Relaxed crystal structures

Gd2(CN2)3 (C2/m), relaxed in r2SCAN:
{"group": "C2/m", "cell": {"a": 14.478, "b": 3.843, "c": 5.257, "beta": 96.08}, "sites": [["Gd", "4i", 0.1343, 0, 0.5712], ["C", "2a", 0, 0, 0], ["C", "4i", 0.3283, 0, 0.9057], ["N", "4i", 0.0115, 0, 0.2339], ["N", "4i", 0.3103, 0, 0.6697], ["N", "4i", 0.343, 0, 0.1364]]}

B2CN2 (R3m), relaxed in r2SCAN:
{"group": "R3m", "cell": {"a": 2.545, "c": 31.338}, "sites": [["C", "3a", 0, 0, 0], ["N", "3a", 0, 0, 0.0494], ["B", "3a", 0, 0, 0.3995], ["N", "3a", 0, 0, 0.4488], ["B", "3a", 0, 0, 0.7993], ["N", "3a", 0, 0, 0.8486], ["B", "3a", 0, 0, 0.199], ["N", "3a", 0, 0, 0.2483], ["B", "3a", 0, 0, 0.5987], ["C", "3a", 0, 0, 0.6511]]}
